Relaxed point defects in NbLi3Zn4S8 (P2)

Each is one defect in a periodic cell, named by the atoms that it adds and removes. Nearby atoms may have rearranged, and its site needn't be the most stable one. Unless it was free, the lattice is the bulk crystal's, which may come from another functional.

One interstitial Cu atom (CuLi12Nb4S32Zn16, net moment 1 μB), relaxed in r2SCAN with the lattice free:
65
Lattice="-0.0545 0.0003 11.0536 0.0259 10.7804 -5.5266 -10.943 0.001 -16.5835" pbc="T T T"
S -9.682 9.515 -17.92
Zn -10.939 5.406 -16.585
Li -8.183 8.107 -16.583
S -9.618 6.742 -15.147
Li -10.951 5.316 -13.825
Zn -8.202 5.41 -13.815
Zn -10.955 8.136 -13.79
S -6.791 6.749 -12.492
S -9.653 9.513 -12.457
S -9.554 4.06 -12.429
Zn -8.208 2.717 -11.058
Zn -10.944 5.403 -11.053
Zn -5.476 5.398 -11.06
Li -8.213 8.117 -11.058
S -9.574 1.291 -9.792
S -6.865 4.058 -9.68
S -6.753 9.519 -9.657
S -4.118 6.701 -9.627
S -9.628 6.751 -9.618
Li -5.456 2.514 -8.302
Li -10.952 2.574 -8.31
Li -5.466 5.314 -8.288
Li -10.97 5.358 -8.288
Zn -8.217 5.412 -8.297
Zn -5.448 8.131 -8.319
S -6.798 6.745 -6.969
S -4.087 9.475 -6.976
S -4.077 4.049 -6.887
S -9.577 4.074 -6.903
S -6.843 1.289 -6.753
Nb -5.451 0.009 -5.485
Zn -8.241 2.729 -5.525
Zn -5.479 5.409 -5.527
Li -2.703 8.057 -5.525
S -9.627 1.292 -4.304
S -4.02 1.322 -4.171
S -6.896 4.075 -4.16
S -6.75 9.512 -4.191
S -1.275 9.505 -4.181
S -1.362 4.082 -4.142
S -4.152 6.745 -4.091
Cu -2.737 0.008 -2.762
Li -5.504 5.356 -2.77
Zn -2.739 5.415 -2.763
Zn -5.498 8.177 -2.764
Zn 0.009 8.176 -2.772
Li -5.526 2.572 -2.748
S -1.456 1.327 -1.359
S -4.116 4.081 -1.387
S -1.325 6.743 -1.435
S -4.203 9.513 -1.355
S -6.904 1.293 -1.267
Nb -5.467 0.013 -0.034
Zn -2.782 2.754 -0.013
Li -2.772 8.059 -0.005
S -4.082 1.296 1.256
S -1.397 4.048 1.358
S -1.388 9.476 1.45
Li -0.013 2.513 2.772
Zn -2.762 5.369 2.762
S -1.354 6.703 4.095
S -1.451 1.292 4.268
Zn -2.749 2.758 5.536
Nb -0.066 0.013 5.561
Nb -0.073 0.007 11.004
